Relaxed crystal structures

Ag2Al2TeSe3 (C2), relaxed in HSEsol:
{"group": "C2", "cell": {"a": 12.581, "b": 5.979, "c": 6.08, "beta": 117.52}, "sites": [["Ag", "4c", 0.1317, 0, 0.8714], ["Al", "4c", 0.1294, 0.5238, 0.3897], ["Te", "2a", 0, 0.2873, 0], ["Se", "2b", 0, 0.736, 0.5], ["Se", "4c", 0.2497, 0.2682, 0.713]]}

Ag16Al15SbTe8Se24 (P1), relaxed in HSEsol:
{"group": "P1", "cell": {"a": 12.716, "b": 13.497, "c": 12.081, "alpha": 117.06, "beta": 62.32, "gamma": 101.76}, "sites": [["Ag", "1a", 0.1317, 0.0008, 0.5647], ["Ag", "1a", 0.3891, 0.7465, 0.816], ["Ag", "1a", 0.6478, 0.2473, 0.7001], ["Ag", "1a", 0.8857, -0.0248, 0.918], ["Ag", "1a", 0.1357, 0.4769, 0.821], ["Ag", "1a", 0.3708, 0.2468, 0.0749], ["Ag", "1a", 0.6385, 0.7397, 0.941], ["Ag", "1a", 0.8745, 0.4889, 0.189], ["Ag", "1a", 0.1417, -0.0182, 0.0551], ["Ag", "1a", 0.3742, 0.7482, 0.3201], ["Ag", "1a", 0.6464, 0.2291, 0.1816], ["Ag", "1a", 0.8834, -0.0125, 0.4341], ["Ag", "1a", 0.1268, 0.4976, 0.3274], ["Ag", "1a", 0.3812, 0.2348, 0.5587], ["Ag", "1a", 0.6335, 0.7473, 0.4334], ["Ag", "1a", 0.8501, 0.4692, 0.7016], ["Sb", "1a", 0.1564, 0.7024, 0.6277], ["Al", "1a", 0.3866, 0.9915, 0.6917], ["Al", "1a", 0.6354, 0.9806, 0.8016], ["Al", "1a", 0.8764, 0.228, 0.8204], ["Al", "1a", 0.1384, 0.2272, 0.9271], ["Al", "1a", 0.3777, 0.4777, 0.945], ["Al", "1a", 0.6318, 0.48, 0.0606], ["Al", "1a", 0.8829, 0.7227, 0.0589], ["Al", "1a", 0.1368, 0.7274, 0.1783], ["Al", "1a", 0.3788, 0.9788, 0.1916], ["Al", "1a", 0.6425, 0.979, 0.2965], ["Al", "1a", 0.8809, 0.223, 0.308], ["Al", "1a", 0.1357, 0.2294, 0.4243], ["Al", "1a", 0.3793, 0.4733, 0.4484], ["Al", "1a", 0.6354, 0.4753, 0.546], ["Al", "1a", 0.8626, 0.721, 0.5636], ["Te", "1a", 0.0181, 0.8337, 0.9103], ["Te", "1a", 0.5037, 0.0984, 0.0571], ["Te", "1a", 0.007, 0.3469, 0.1809], ["Te", "1a", 0.4954, 0.5972, 0.3152], ["Te", "1a", 0.0049, 0.8416, 0.4353], ["Te", "1a", 0.5231, 0.1045, 0.5536], ["Te", "1a", 0.0048, 0.344, 0.6828], ["Te", "1a", 0.5101, 0.5922, 0.8053], ["Se", "1a", -0.0362, 0.602, 0.5763], ["Se", "1a", 0.2656, 0.8862, 0.5796], ["Se", "1a", 0.2598, 0.1102, 0.9226], ["Se", "1a", 0.5081, 0.8766, 0.6918], ["Se", "1a", 0.7607, 0.1054, 0.7028], ["Se", "1a", 0.7544, 0.3573, 0.0467], ["Se", "1a", 0.0059, 0.1241, 0.823], ["Se", "1a", 0.2624, 0.3515, 0.8279], ["Se", "1a", 0.2566, 0.6076, 0.173], ["Se", "1a", 0.5061, 0.3734, 0.9495], ["Se", "1a", 0.7509, 0.6067, 0.9618], ["Se", "1a", 0.7659, 0.8578, 0.2844], ["Se", "1a", 0.0084, 0.6208, 0.0698], ["Se", "1a", 0.257, 0.8559, 0.082], ["Se", "1a", 0.2588, 0.1113, 0.4164], ["Se", "1a", 0.5094, 0.8751, 0.1941], ["Se", "1a", 0.768, 0.0974, 0.1877], ["Se", "1a", 0.7529, 0.3487, 0.5318], ["Se", "1a", 0.0107, 0.1194, 0.3123], ["Se", "1a", 0.2501, 0.3655, 0.34], ["Se", "1a", 0.2702, 0.5945, 0.6827], ["Se", "1a", 0.5123, 0.3632, 0.4345], ["Se", "1a", 0.7415, 0.6072, 0.4504], ["Se", "1a", 0.7515, 0.8555, 0.7915]]}

KAg15Al16Te8Se24 (P1), relaxed in HSEsol:
{"group": "P1", "cell": {"a": 12.551, "b": 13.532, "c": 12.244, "alpha": 117.28, "beta": 62.49, "gamma": 102.52}, "sites": [["K", "1a", 0.1757, 0.0296, 0.5767], ["Ag", "1a", 0.3704, 0.7482, 0.8081], ["Ag", "1a", 0.6269, 0.2484, 0.6905], ["Ag", "1a", 0.8627, -0.0065, 0.9443], ["Ag", "1a", 0.1277, 0.496, 0.8206], ["Ag", "1a", 0.3674, 0.2488, 0.0611], ["Ag", "1a", 0.6307, 0.755, 0.9411], ["Ag", "1a", 0.868, 0.4979, 0.1862], ["Ag", "1a", 0.1317, 0.0037, 0.0666], ["Ag", "1a", 0.3707, 0.7479, 0.3038], ["Ag", "1a", 0.6344, 0.2536, 0.1866], ["Ag", "1a", 0.8766, -0.0044, 0.4321], ["Ag", "1a", 0.1333, 0.5152, 0.3203], ["Ag", "1a", 0.3746, 0.2561, 0.5613], ["Ag", "1a", 0.6362, 0.7502, 0.4377], ["Ag", "1a", 0.8658, 0.4976, 0.6895], ["Al", "1a", 0.1297, 0.7292, 0.68], ["Al", "1a", 0.3721, 0.9817, 0.6932], ["Al", "1a", 0.6381, 0.9891, 0.793], ["Al", "1a", 0.8677, 0.2422, 0.8163], ["Al", "1a", 0.122, 0.2427, 0.9366], ["Al", "1a", 0.3707, 0.4871, 0.9362], ["Al", "1a", 0.6264, 0.4913, 0.0503], ["Al", "1a", 0.8682, 0.7385, 0.066], ["Al", "1a", 0.1286, 0.7398, 0.172], ["Al", "1a", 0.3762, 0.991, 0.1762], ["Al", "1a", 0.6269, 0.989, 0.3017], ["Al", "1a", 0.8677, 0.2398, 0.317], ["Al", "1a", 0.1306, 0.2467, 0.416], ["Al", "1a", 0.3719, 0.4896, 0.4384], ["Al", "1a", 0.6313, 0.4902, 0.5496], ["Al", "1a", 0.8758, 0.7388, 0.562], ["Te", "1a", 0.0011, 0.8542, 0.9302], ["Te", "1a", 0.5084, 0.1077, 0.0426], ["Te", "1a", -0.0003, 0.3625, 0.1894], ["Te", "1a", 0.501, 0.6086, 0.3039], ["Te", "1a", 0.0087, 0.8553, 0.4266], ["Te", "1a", 0.4923, 0.102, 0.5559], ["Te", "1a", 0.002, 0.3544, 0.6747], ["Te", "1a", 0.5009, 0.6058, 0.8027], ["Se", "1a", -0.003, 0.6314, 0.5722], ["Se", "1a", 0.2648, 0.8428, 0.5752], ["Se", "1a", 0.2475, 0.1152, 0.9136], ["Se", "1a", 0.5059, 0.8797, 0.6905], ["Se", "1a", 0.7534, 0.1167, 0.6951], ["Se", "1a", 0.7482, 0.3711, 0.0387], ["Se", "1a", -0.0224, 0.1441, 0.849], ["Se", "1a", 0.2473, 0.3618, 0.8269], ["Se", "1a", 0.2508, 0.6173, 0.1587], ["Se", "1a", 0.4975, 0.3821, 0.9413], ["Se", "1a", 0.7461, 0.6185, 0.9527], ["Se", "1a", 0.75, 0.8683, 0.2905], ["Se", "1a", -0.0036, 0.6317, 0.0675], ["Se", "1a", 0.2499, 0.8663, 0.072], ["Se", "1a", 0.2717, 0.1373, 0.3875], ["Se", "1a", 0.4963, 0.8857, 0.192], ["Se", "1a", 0.7444, 0.1179, 0.2064], ["Se", "1a", 0.7465, 0.3654, 0.5421], ["Se", "1a", -0.0024, 0.1334, 0.3161], ["Se", "1a", 0.2497, 0.3758, 0.3222], ["Se", "1a", 0.2498, 0.6068, 0.6681], ["Se", "1a", 0.5037, 0.3842, 0.4377], ["Se", "1a", 0.7523, 0.6167, 0.4516], ["Se", "1a", 0.7537, 0.8656, 0.7861]]}

Ag16GaAl15Te8Se24 (P1), relaxed in HSEsol:
{"group": "P1", "cell": {"a": 12.606, "b": 13.398, "c": 12.131, "alpha": 116.92, "beta": 62.64, "gamma": 102}, "sites": [["Ag", "1a", 0.1317, 0.0008, 0.5647], ["Ag", "1a", 0.3685, 0.7513, 0.8121], ["Ag", "1a", 0.6307, 0.2506, 0.6896], ["Ag", "1a", 0.8664, 0.0017, 0.9368], ["Ag", "1a", 0.1316, 0.5008, 0.8137], ["Ag", "1a", 0.3668, 0.2511, 0.0623], ["Ag", "1a", 0.6313, 0.7509, 0.9396], ["Ag", "1a", 0.8672, 0.5011, 0.1867], ["Ag", "1a", 0.1313, 0.0005, 0.0648], ["Ag", "1a", 0.3679, 0.7508, 0.3109], ["Ag", "1a", 0.6308, 0.251, 0.1901], ["Ag", "1a", 0.8675, 0.0009, 0.4369], ["Ag", "1a", 0.1307, 0.5011, 0.3143], ["Ag", "1a", 0.3672, 0.2511, 0.5618], ["Ag", "1a", 0.6312, 0.7509, 0.4396], ["Ag", "1a", 0.8663, 0.5006, 0.6868], ["Ga", "1a", 0.1266, 0.7401, 0.6774], ["Al", "1a", 0.3698, 0.9887, 0.6896], ["Al", "1a", 0.6283, 0.9891, 0.8001], ["Al", "1a", 0.87, 0.239, 0.8145], ["Al", "1a", 0.1283, 0.2386, 0.9248], ["Al", "1a", 0.3699, 0.4886, 0.9394], ["Al", "1a", 0.6281, 0.4886, 0.0501], ["Al", "1a", 0.8698, 0.7384, 0.0645], ["Al", "1a", 0.1283, 0.7388, 0.175], ["Al", "1a", 0.37, 0.9891, 0.1897], ["Al", "1a", 0.6283, 0.9888, 0.3], ["Al", "1a", 0.87, 0.2388, 0.3144], ["Al", "1a", 0.1282, 0.2391, 0.4251], ["Al", "1a", 0.3694, 0.4894, 0.4401], ["Al", "1a", 0.6282, 0.4888, 0.5497], ["Al", "1a", 0.8701, 0.7388, 0.5645], ["Te", "1a", -0.0023, 0.8587, 0.9306], ["Te", "1a", 0.499, 0.1074, 0.0541], ["Te", "1a", -0.0011, 0.3571, 0.1787], ["Te", "1a", 0.4992, 0.6072, 0.304], ["Te", "1a", -0.0006, 0.8572, 0.429], ["Te", "1a", 0.4988, 0.1071, 0.5539], ["Te", "1a", -0.0012, 0.3574, 0.679], ["Te", "1a", 0.4995, 0.6069, 0.8039], ["Se", "1a", -0.0016, 0.6311, 0.5661], ["Se", "1a", 0.2497, 0.8667, 0.5758], ["Se", "1a", 0.2494, 0.1166, 0.9154], ["Se", "1a", 0.4994, 0.8826, 0.6914], ["Se", "1a", 0.7488, 0.1168, 0.7021], ["Se", "1a", 0.7495, 0.3666, 0.0403], ["Se", "1a", -0.0008, 0.1324, 0.8162], ["Se", "1a", 0.2485, 0.3666, 0.8271], ["Se", "1a", 0.2498, 0.6167, 0.165], ["Se", "1a", 0.499, 0.3821, 0.9415], ["Se", "1a", 0.7485, 0.6165, 0.9522], ["Se", "1a", 0.7498, 0.8668, 0.2902], ["Se", "1a", -0.0005, 0.6322, 0.0661], ["Se", "1a", 0.249, 0.8667, 0.0772], ["Se", "1a", 0.2494, 0.1169, 0.4154], ["Se", "1a", 0.4994, 0.8825, 0.1912], ["Se", "1a", 0.7486, 0.1168, 0.2023], ["Se", "1a", 0.7491, 0.3663, 0.54], ["Se", "1a", -0.0008, 0.1324, 0.3165], ["Se", "1a", 0.2483, 0.3672, 0.3276], ["Se", "1a", 0.2505, 0.6175, 0.6665], ["Se", "1a", 0.4988, 0.3826, 0.4417], ["Se", "1a", 0.7488, 0.6166, 0.452], ["Se", "1a", 0.7494, 0.8667, 0.7902]]}

Ag16Al15AsTe8Se24 (P1), relaxed in r2SCAN:
{"group": "P1", "cell": {"a": 12.715, "b": 13.641, "c": 12.293, "alpha": 117.15, "beta": 62.14, "gamma": 102}, "sites": [["Ag", "1a", 0.1317, 0.0008, 0.5647], ["Ag", "1a", 0.3804, 0.746, 0.8138], ["Ag", "1a", 0.6419, 0.2471, 0.6967], ["Ag", "1a", 0.8779, -0.0192, 0.9225], ["Ag", "1a", 0.1334, 0.48, 0.8178], ["Ag", "1a", 0.3671, 0.2462, 0.0714], ["Ag", "1a", 0.6333, 0.7409, 0.9411], ["Ag", "1a", 0.8706, 0.4904, 0.1886], ["Ag", "1a", 0.1385, -0.0134, 0.0588], ["Ag", "1a", 0.3684, 0.7475, 0.3205], ["Ag", "1a", 0.6394, 0.234, 0.1849], ["Ag", "1a", 0.8778, -0.0106, 0.436], ["Ag", "1a", 0.126, 0.5001, 0.3258], ["Ag", "1a", 0.3754, 0.2373, 0.5591], ["Ag", "1a", 0.6328, 0.7468, 0.4342], ["Ag", "1a", 0.8515, 0.4766, 0.6973], ["As", "1a", 0.1403, 0.7167, 0.6556], ["Al", "1a", 0.3792, 0.988, 0.6894], ["Al", "1a", 0.631, 0.9808, 0.801], ["Al", "1a", 0.872, 0.2296, 0.8192], ["Al", "1a", 0.1334, 0.229, 0.9272], ["Al", "1a", 0.3737, 0.4789, 0.943], ["Al", "1a", 0.6284, 0.4808, 0.0584], ["Al", "1a", 0.8765, 0.7245, 0.0613], ["Al", "1a", 0.1325, 0.7288, 0.1777], ["Al", "1a", 0.3743, 0.9797, 0.1908], ["Al", "1a", 0.6366, 0.9801, 0.2971], ["Al", "1a", 0.8759, 0.2261, 0.3095], ["Al", "1a", 0.1314, 0.2308, 0.4247], ["Al", "1a", 0.3723, 0.4774, 0.4468], ["Al", "1a", 0.6307, 0.4774, 0.5468], ["Al", "1a", 0.8636, 0.7239, 0.5646], ["Te", "1a", 0.0097, 0.8394, 0.9181], ["Te", "1a", 0.5001, 0.0978, 0.0555], ["Te", "1a", 0.0037, 0.3478, 0.1805], ["Te", "1a", 0.4945, 0.5978, 0.312], ["Te", "1a", 0.0022, 0.843, 0.4335], ["Te", "1a", 0.5149, 0.1024, 0.5528], ["Te", "1a", 0.0003, 0.3448, 0.6812], ["Te", "1a", 0.5043, 0.5935, 0.804], ["Se", "1a", -0.0268, 0.6107, 0.5763], ["Se", "1a", 0.2569, 0.8781, 0.5807], ["Se", "1a", 0.2552, 0.1098, 0.9178], ["Se", "1a", 0.5035, 0.8776, 0.6915], ["Se", "1a", 0.7549, 0.1066, 0.7047], ["Se", "1a", 0.7507, 0.3581, 0.0438], ["Se", "1a", 0.002, 0.1265, 0.8221], ["Se", "1a", 0.2571, 0.3532, 0.8287], ["Se", "1a", 0.2535, 0.6083, 0.1682], ["Se", "1a", 0.5023, 0.3754, 0.9478], ["Se", "1a", 0.7477, 0.6075, 0.9608], ["Se", "1a", 0.7605, 0.8591, 0.2839], ["Se", "1a", 0.0044, 0.6231, 0.0688], ["Se", "1a", 0.2528, 0.8565, 0.0819], ["Se", "1a", 0.2543, 0.1112, 0.4138], ["Se", "1a", 0.5038, 0.8764, 0.1947], ["Se", "1a", 0.7608, 0.1009, 0.1927], ["Se", "1a", 0.7496, 0.3521, 0.5321], ["Se", "1a", 0.0048, 0.1228, 0.3148], ["Se", "1a", 0.2469, 0.3638, 0.3372], ["Se", "1a", 0.2591, 0.5996, 0.6779], ["Se", "1a", 0.5048, 0.3692, 0.4378], ["Se", "1a", 0.7422, 0.6079, 0.4528], ["Se", "1a", 0.7481, 0.8561, 0.7897]]}

Ag16BiAl15Te8Se24 (P1), relaxed in HSEsol:
{"group": "P1", "cell": {"a": 12.728, "b": 13.496, "c": 12.11, "alpha": 117.07, "beta": 62.39, "gamma": 101.85}, "sites": [["Ag", "1a", 0.1317, 0.0008, 0.5647], ["Ag", "1a", 0.3911, 0.7445, 0.8168], ["Ag", "1a", 0.6485, 0.2464, 0.6996], ["Ag", "1a", 0.8819, -0.0226, 0.921], ["Ag", "1a", 0.1362, 0.4763, 0.8214], ["Ag", "1a", 0.3708, 0.2438, 0.0731], ["Ag", "1a", 0.6406, 0.7393, 0.9409], ["Ag", "1a", 0.8756, 0.488, 0.1892], ["Ag", "1a", 0.1426, -0.0166, 0.0605], ["Ag", "1a", 0.3776, 0.7444, 0.3149], ["Ag", "1a", 0.6483, 0.2277, 0.1794], ["Ag", "1a", 0.8829, -0.0131, 0.4348], ["Ag", "1a", 0.1317, 0.4937, 0.3215], ["Ag", "1a", 0.3809, 0.2347, 0.56], ["Ag", "1a", 0.6304, 0.7447, 0.4368], ["Ag", "1a", 0.855, 0.4733, 0.7019], ["Bi", "1a", 0.1532, 0.7065, 0.6381], ["Al", "1a", 0.3869, 0.9896, 0.6902], ["Al", "1a", 0.6358, 0.9792, 0.8012], ["Al", "1a", 0.877, 0.2272, 0.8198], ["Al", "1a", 0.1385, 0.2253, 0.9267], ["Al", "1a", 0.3791, 0.4757, 0.9435], ["Al", "1a", 0.6327, 0.4781, 0.0593], ["Al", "1a", 0.8801, 0.7235, 0.0653], ["Al", "1a", 0.1376, 0.7263, 0.1777], ["Al", "1a", 0.3798, 0.978, 0.1915], ["Al", "1a", 0.6419, 0.9785, 0.2987], ["Al", "1a", 0.881, 0.223, 0.31], ["Al", "1a", 0.1364, 0.229, 0.4252], ["Al", "1a", 0.382, 0.4699, 0.4468], ["Al", "1a", 0.6367, 0.4734, 0.5458], ["Al", "1a", 0.8634, 0.7201, 0.5612], ["Te", "1a", 0.0103, 0.8402, 0.9254], ["Te", "1a", 0.5048, 0.0969, 0.0562], ["Te", "1a", 0.0075, 0.3448, 0.1799], ["Te", "1a", 0.4963, 0.5941, 0.3136], ["Te", "1a", 0.006, 0.841, 0.4338], ["Te", "1a", 0.5228, 0.1043, 0.5547], ["Te", "1a", 0.0056, 0.3436, 0.6829], ["Te", "1a", 0.5129, 0.5902, 0.8048], ["Se", "1a", -0.033, 0.5992, 0.5676], ["Se", "1a", 0.2697, 0.8853, 0.5723], ["Se", "1a", 0.2593, 0.1071, 0.9208], ["Se", "1a", 0.507, 0.8757, 0.6932], ["Se", "1a", 0.7608, 0.1044, 0.703], ["Se", "1a", 0.756, 0.3563, 0.0456], ["Se", "1a", 0.0061, 0.1228, 0.8221], ["Se", "1a", 0.2623, 0.3501, 0.8283], ["Se", "1a", 0.2583, 0.6061, 0.1705], ["Se", "1a", 0.5066, 0.3713, 0.9489], ["Se", "1a", 0.7519, 0.6062, 0.9628], ["Se", "1a", 0.7622, 0.8568, 0.29], ["Se", "1a", 0.0088, 0.62, 0.0698], ["Se", "1a", 0.2585, 0.8547, 0.0814], ["Se", "1a", 0.2599, 0.1105, 0.4157], ["Se", "1a", 0.511, 0.8744, 0.1931], ["Se", "1a", 0.7671, 0.0975, 0.1912], ["Se", "1a", 0.7554, 0.3493, 0.5336], ["Se", "1a", 0.0103, 0.1197, 0.315], ["Se", "1a", 0.2522, 0.3632, 0.3386], ["Se", "1a", 0.2764, 0.5893, 0.6803], ["Se", "1a", 0.5152, 0.36, 0.4326], ["Se", "1a", 0.7415, 0.6053, 0.4497], ["Se", "1a", 0.7526, 0.8537, 0.7895]]}

Ag16Al15BTe8Se24 (P1), relaxed in HSEsol:
{"group": "P1", "cell": {"a": 12.493, "b": 13.354, "c": 12.104, "alpha": 116.94, "beta": 62.5, "gamma": 102.1}, "sites": [["Ag", "1a", 0.1317, 0.0008, 0.5647], ["Ag", "1a", 0.3585, 0.7564, 0.8064], ["Ag", "1a", 0.6245, 0.2524, 0.6823], ["Ag", "1a", 0.8724, 0.006, 0.9364], ["Ag", "1a", 0.1316, 0.514, 0.8053], ["Ag", "1a", 0.3687, 0.258, 0.0576], ["Ag", "1a", 0.6283, 0.7573, 0.9375], ["Ag", "1a", 0.8653, 0.5077, 0.1844], ["Ag", "1a", 0.1276, 0.0028, 0.053], ["Ag", "1a", 0.3584, 0.7588, 0.3194], ["Ag", "1a", 0.6246, 0.2625, 0.1949], ["Ag", "1a", 0.865, 0.0088, 0.4345], ["Ag", "1a", 0.1289, 0.5123, 0.321], ["Ag", "1a", 0.3675, 0.2586, 0.5581], ["Ag", "1a", 0.6441, 0.7573, 0.4299], ["Ag", "1a", 0.8746, 0.5106, 0.674], ["B", "1a", 0.1272, 0.7465, 0.6728], ["Al", "1a", 0.363, 0.9867, 0.6882], ["Al", "1a", 0.6273, 0.9945, 0.7973], ["Al", "1a", 0.8687, 0.2454, 0.8113], ["Al", "1a", 0.1278, 0.2476, 0.9224], ["Al", "1a", 0.3677, 0.4965, 0.9363], ["Al", "1a", 0.628, 0.4958, 0.0449], ["Al", "1a", 0.8759, 0.7424, 0.0481], ["Al", "1a", 0.1272, 0.745, 0.1713], ["Al", "1a", 0.3676, 0.9942, 0.1873], ["Al", "1a", 0.627, 0.9931, 0.2941], ["Al", "1a", 0.869, 0.2457, 0.3113], ["Al", "1a", 0.128, 0.243, 0.4201], ["Al", "1a", 0.3632, 0.5046, 0.4398], ["Al", "1a", 0.6275, 0.4981, 0.5493], ["Al", "1a", 0.8776, 0.7495, 0.5681], ["Te", "1a", 0.0127, 0.8512, 0.8978], ["Te", "1a", 0.4982, 0.1132, 0.0522], ["Te", "1a", 0.0001, 0.3666, 0.1786], ["Te", "1a", 0.503, 0.6179, 0.3003], ["Te", "1a", -0.0017, 0.8649, 0.4258], ["Te", "1a", 0.4908, 0.1055, 0.5492], ["Te", "1a", -0.0017, 0.363, 0.6735], ["Te", "1a", 0.4941, 0.6172, 0.802], ["Se", "1a", 0.0164, 0.6525, 0.5752], ["Se", "1a", 0.2331, 0.8577, 0.5864], ["Se", "1a", 0.2497, 0.124, 0.9113], ["Se", "1a", 0.5016, 0.8846, 0.6838], ["Se", "1a", 0.7459, 0.1234, 0.6994], ["Se", "1a", 0.7475, 0.3731, 0.0378], ["Se", "1a", -0.0016, 0.1392, 0.8143], ["Se", "1a", 0.2455, 0.3762, 0.8233], ["Se", "1a", 0.2477, 0.6232, 0.1634], ["Se", "1a", 0.4984, 0.3891, 0.9359], ["Se", "1a", 0.7498, 0.6209, 0.9419], ["Se", "1a", 0.7569, 0.8725, 0.2754], ["Se", "1a", -0.0012, 0.6373, 0.0612], ["Se", "1a", 0.246, 0.8734, 0.0735], ["Se", "1a", 0.2471, 0.1207, 0.4144], ["Se", "1a", 0.4943, 0.8852, 0.1902], ["Se", "1a", 0.7462, 0.1241, 0.1986], ["Se", "1a", 0.7477, 0.3732, 0.5391], ["Se", "1a", -0.0002, 0.1362, 0.3081], ["Se", "1a", 0.2487, 0.3726, 0.3232], ["Se", "1a", 0.2338, 0.6392, 0.6631], ["Se", "1a", 0.4922, 0.3975, 0.4454], ["Se", "1a", 0.757, 0.6247, 0.4529], ["Se", "1a", 0.7502, 0.8754, 0.7914]]}

Ag16Al16Te7Se24S (C2), relaxed in HSEsol:
{"group": "C2", "cell": {"a": 12.068, "b": 23.843, "c": 12.573, "beta": 117.6}, "sites": [["Ag", "4c", 0.0553, 0, 0.8599], ["Ag", "4c", 0.0578, 0.6158, 0.3835], ["Ag", "4c", 0.0656, 0.3705, 0.3665], ["Ag", "4c", 0.0658, 0.4994, 0.8695], ["Ag", "4c", 0.0657, 0.7488, 0.8679], ["Ag", "4c", 0.0666, 0.1237, 0.3697], ["Ag", "4c", 0.0676, 0.2476, 0.87], ["Ag", "4c", 0.0696, 0.8751, 0.3706], ["Al", "4c", 0.1769, 0.4952, 0.6179], ["Al", "4c", 0.1926, 0.7422, 0.6291], ["Al", "4c", 0.1938, 0.6175, 0.131], ["Al", "4c", 0.1957, 0.368, 0.1292], ["Al", "4c", 0.196, 0.8697, 0.1318], ["Al", "4c", 0.1973, 0.2418, 0.6291], ["Al", "4c", 0.1968, 0.9928, 0.6297], ["Al", "4c", 0.1978, 0.1173, 0.1298], ["Te", "2a", 0, 0.176, 0], ["Te", "2a", 0, 0.4274, 0], ["Te", "2a", 0, 0.6775, 0], ["Te", "2a", 0, 0.929, 0], ["Te", "2b", 0, 0.0517, 0.5], ["Te", "2b", 0, 0.3004, 0.5], ["Te", "2b", 0, 0.8035, 0.5], ["Se", "4c", 0.1373, 0.6801, 0.7468], ["Se", "4c", 0.1379, 0.4327, 0.746], ["Se", "4c", 0.141, 0.5575, 0.2537], ["Se", "4c", 0.1421, 0.9319, 0.7487], ["Se", "4c", 0.1429, 0.1812, 0.7487], ["Se", "4c", 0.1435, 0.305, 0.2472], ["Se", "4c", 0.143, 0.8073, 0.2501], ["Se", "4c", 0.1556, 0.057, 0.2584], ["Se", "4c", 0.2433, 0.441, 0.4978], ["Se", "4c", 0.2434, 0.6882, 0.4977], ["Se", "4c", 0.2468, 0.0641, 0.9955], ["Se", "4c", 0.2495, 0.8158, 0.0016], ["S", "2b", 0, 0.5442, 0.5]]}

NaAg15Al16Te8Se24 (P1), relaxed in HSEsol:
{"group": "P1", "cell": {"a": 12.566, "b": 13.465, "c": 12.193, "alpha": 117.08, "beta": 62.49, "gamma": 102.26}, "sites": [["Na", "1a", 0.1529, 0.0126, 0.568], ["Ag", "1a", 0.3695, 0.7496, 0.8096], ["Ag", "1a", 0.6293, 0.2489, 0.6897], ["Ag", "1a", 0.8677, -0.0007, 0.9384], ["Ag", "1a", 0.1305, 0.4979, 0.8166], ["Ag", "1a", 0.3683, 0.2502, 0.0612], ["Ag", "1a", 0.6315, 0.7531, 0.9403], ["Ag", "1a", 0.8683, 0.5001, 0.1864], ["Ag", "1a", 0.1314, 0.0019, 0.0656], ["Ag", "1a", 0.3687, 0.7504, 0.3101], ["Ag", "1a", 0.6329, 0.2523, 0.1891], ["Ag", "1a", 0.8732, -0.002, 0.4346], ["Ag", "1a", 0.1324, 0.5077, 0.3168], ["Ag", "1a", 0.3679, 0.2512, 0.561], ["Ag", "1a", 0.6339, 0.7508, 0.4386], ["Ag", "1a", 0.866, 0.4996, 0.6881], ["Al", "1a", 0.1291, 0.7341, 0.6775], ["Al", "1a", 0.3713, 0.9859, 0.6919], ["Al", "1a", 0.6336, 0.989, 0.7966], ["Al", "1a", 0.8698, 0.2409, 0.8153], ["Al", "1a", 0.1268, 0.241, 0.9303], ["Al", "1a", 0.3713, 0.4884, 0.9381], ["Al", "1a", 0.6282, 0.4899, 0.0501], ["Al", "1a", 0.8694, 0.7389, 0.0655], ["Al", "1a", 0.129, 0.7389, 0.1728], ["Al", "1a", 0.3734, 0.9898, 0.1825], ["Al", "1a", 0.6281, 0.9889, 0.3005], ["Al", "1a", 0.869, 0.2392, 0.3154], ["Al", "1a", 0.1294, 0.243, 0.4203], ["Al", "1a", 0.3714, 0.4889, 0.4389], ["Al", "1a", 0.6297, 0.489, 0.5495], ["Al", "1a", 0.8729, 0.7384, 0.5629], ["Te", "1a", -0.0001, 0.856, 0.9295], ["Te", "1a", 0.5042, 0.1077, 0.0487], ["Te", "1a", -0.0003, 0.3597, 0.1835], ["Te", "1a", 0.5004, 0.6077, 0.304], ["Te", "1a", 0.005, 0.8554, 0.4271], ["Te", "1a", 0.4957, 0.1048, 0.5547], ["Te", "1a", 0.0005, 0.3565, 0.6767], ["Te", "1a", 0.5008, 0.6067, 0.8031], ["Se", "1a", -0.0015, 0.6317, 0.5691], ["Se", "1a", 0.2548, 0.8571, 0.5784], ["Se", "1a", 0.2494, 0.1164, 0.9153], ["Se", "1a", 0.503, 0.8814, 0.691], ["Se", "1a", 0.7518, 0.1169, 0.6989], ["Se", "1a", 0.7496, 0.3686, 0.0398], ["Se", "1a", -0.0066, 0.138, 0.8276], ["Se", "1a", 0.2493, 0.3649, 0.8271], ["Se", "1a", 0.2513, 0.6175, 0.1622], ["Se", "1a", 0.4995, 0.3824, 0.9411], ["Se", "1a", 0.7478, 0.6178, 0.9528], ["Se", "1a", 0.7504, 0.8679, 0.2906], ["Se", "1a", -0.0013, 0.6319, 0.066], ["Se", "1a", 0.2499, 0.8663, 0.074], ["Se", "1a", 0.257, 0.1242, 0.4025], ["Se", "1a", 0.498, 0.8838, 0.1917], ["Se", "1a", 0.7476, 0.1168, 0.2031], ["Se", "1a", 0.7481, 0.3657, 0.5409], ["Se", "1a", -0.0015, 0.133, 0.3162], ["Se", "1a", 0.2498, 0.371, 0.3245], ["Se", "1a", 0.2503, 0.6122, 0.6664], ["Se", "1a", 0.5005, 0.3824, 0.4405], ["Se", "1a", 0.7504, 0.6164, 0.4518], ["Se", "1a", 0.7525, 0.8664, 0.7881]]}
